Relaxed crystal structures

YCoSi (P4/nmm), no spin, relaxed in r2SCAN:
{"group": "P4/nmm", "origin": 2, "cell": {"a": 3.875, "c": 7.009}, "sites": [["Y", "2c", 0.25, 0.25, 0.6865], ["Co", "2a", 0.75, 0.25, 0], ["Si", "2c", 0.25, 0.25, 0.1793]]}

YRhSi (P-62m), relaxed in r2SCAN:
{"group": "P-62m", "cell": {"a": 6.867, "c": 3.934}, "sites": [["Y", "3f", 0.5832, 0, 0], ["Rh", "3g", 0.2354, 0, 0.5], ["Si", "1a", 0, 0, 0], ["Si", "2d", "1/3", "2/3", 0.5]]}

LuCoSi (P-62m), relaxed in r2SCAN:
{"group": "P-62m", "cell": {"a": 6.696, "c": 3.759}, "sites": [["Lu", "3f", 0.5852, 0, 0], ["Co", "3g", 0.2377, 0, 0.5], ["Si", "1a", 0, 0, 0], ["Si", "2d", "1/3", "2/3", 0.5]]}
